Relaxed surfaces of PdSe2 (Pbca)

Miller indices refer to the conventional cell with roughly a = 5.7 Å, b = 5.8 Å, c = 7.7 Å. A slab's termination, or an adsorbate's site, needn't be the most stable one. Unless it was free, the lattice is the bulk crystal's, which may come from another functional.

A (001) slab with O added as an adsorbate (OPd4Se8), relaxed in RPBE with the first 6 atoms held:
13
Lattice="5.7723 0 0 0 5.8985 0 0 0 19.6336" pbc="T T F"
Se 0.63 2.254 4.71
Se 2.256 5.203 4.71
Pd 0 0 5.475
Pd 2.886 2.949 5.475
Se 3.516 0.695 6.239
Se 5.142 3.645 6.239
Se 0.363 0.391 11.21
Se 2.011 3.331 11.329
Pd 5.519 2.599 12.089
Pd 2.579 5.603 12.104
Se 4.815 4.851 12.769
Se 3.249 1.946 12.885
O 5.223 5.261 14.323

A (001) slab with O added as an adsorbate (OPd4Se8), relaxed in RPBE with the first 6 atoms held:
13
Lattice="5.7723 0 0 0 5.8985 0 0 0 19.6336" pbc="T T F"
Se 0.63 2.254 4.71
Se 2.256 5.203 4.71
Pd 0 0 5.475
Pd 2.886 2.949 5.475
Se 3.516 0.695 6.239
Se 5.142 3.645 6.239
Se 2.938 3.964 11.079
Se 1.214 1.151 11.225
Pd 3.462 0.333 11.952
Pd 0.77 3.447 12.066
Se 0.001 5.692 12.789
Se 3.508 2.519 13.03
O 5.116 2.98 13.507
